Relaxed structures: F-43m VFeSb(110) on F-43m GaAs(110)

1 cell of VFeSb(110) on 1 of GaAs(110), with [1-10] along [1-10]; the film is strained by −1.5% and −1.5% in the plane and +2.0% along its normal. The learned potential PET-MAD placed the film on the substrate, for up to three pairs of terminations. DFT then relaxed up to 6 Å on each side of the interface, with the rest of the substrate held and the rest of the film rigid, and the same atoms of each slab alone.

The interface (12 As, 11 Fe, 12 Ga, 11 Sb and 11 V atoms), relaxed in r2SCAN+rVV10:
57
Lattice="3.9949 0 0 0 5.6497 0 0 0 60.48" pbc="T T F"
As 3.987 1.229 7.672
Ga 1.99 2.421 8.341
Ga 3.994 0.015 9.825
As 1.995 4.246 9.925
As 3.994 1.387 11.891
Ga 1.997 2.811 11.923
Ga 0 0 13.904
As 1.998 4.237 13.904
As 0 1.412 15.902
Ga 1.998 2.825 15.902
Ga 0 0 17.899
As 1.998 4.237 17.899
As 0 1.412 19.897
Ga 1.998 2.825 19.897
Ga 0 0 21.894
As 1.998 4.237 21.894
As 0 1.412 23.892
Ga 1.998 2.825 23.892
As 2.001 4.227 25.909
Ga 0.004 5.633 25.864
As 0.007 1.447 27.825
Ga 2.004 2.856 27.955
Ga 0.008 0.038 29.742
As 2.006 4.166 30.023
Sb 0.01 1.57 31.933
V 0.01 4.376 31.96
Fe 2.007 3.071 32.059
Fe 0.011 0.199 33.998
V 2.008 1.598 33.988
Sb 2.008 4.429 34.07
Sb 0.011 1.574 36.068
Fe 2.008 3.027 36.099
V 0.011 4.409 36.099
Fe 0.012 0.21 38.144
V 2.008 1.587 38.144
Sb 2.009 4.404 38.143
Sb 0.011 1.579 40.212
Fe 2.009 3.035 40.212
V 0.011 4.412 40.212
Fe 0.012 0.21 42.281
V 2.008 1.587 42.281
Sb 2.009 4.404 42.28
Sb 0.011 1.579 44.349
Fe 2.009 3.035 44.35
V 0.011 4.412 44.349
Fe 0.012 0.21 46.418
V 2.008 1.587 46.418
Sb 2.009 4.404 46.417
Fe 2.007 2.995 48.417
V 0.012 4.371 48.434
Sb 0.01 1.538 48.53
Sb 2.008 4.379 50.448
Fe 0.01 0.133 50.581
V 2.01 1.563 50.669
Fe 2.011 2.93 52.403
V 0.01 4.26 52.401
Sb 0.011 1.388 52.828

The strained slab of F-43m VFeSb(110) alone (11 Fe, 11 Sb and 11 V atoms), relaxed in r2SCAN+rVV10:
33
Lattice="3.9949 0 0 0 5.6497 0 0 0 34.56" pbc="T T F"
Sb 0.018 1.447 6.697
Fe 2.015 3.005 7.151
V 0.018 4.38 7.183
V 2.015 1.698 8.915
Fe 0.018 0.224 8.953
Sb 2.015 4.491 9.114
Sb 0.018 1.616 11.043
Fe 2.015 3.079 11.117
V 0.018 4.452 11.121
Fe 0.019 0.267 13.144
V 2.015 1.643 13.144
Sb 2.016 4.46 13.144
Sb 0.018 1.636 15.212
Fe 2.016 3.091 15.213
V 0.018 4.468 15.213
Fe 0.019 0.267 17.281
V 2.015 1.643 17.281
Sb 2.016 4.46 17.281
Sb 0.018 1.636 19.349
Fe 2.016 3.091 19.35
V 0.018 4.468 19.349
Fe 0.019 0.267 21.418
V 2.015 1.643 21.418
Sb 2.016 4.46 21.418
Fe 2.014 3.052 23.417
V 0.019 4.427 23.435
Sb 0.017 1.594 23.53
Sb 2.015 4.435 25.448
Fe 0.017 0.189 25.581
V 2.017 1.619 25.669
Fe 2.017 2.986 27.403
V 0.017 4.316 27.401
Sb 0.018 1.444 27.828
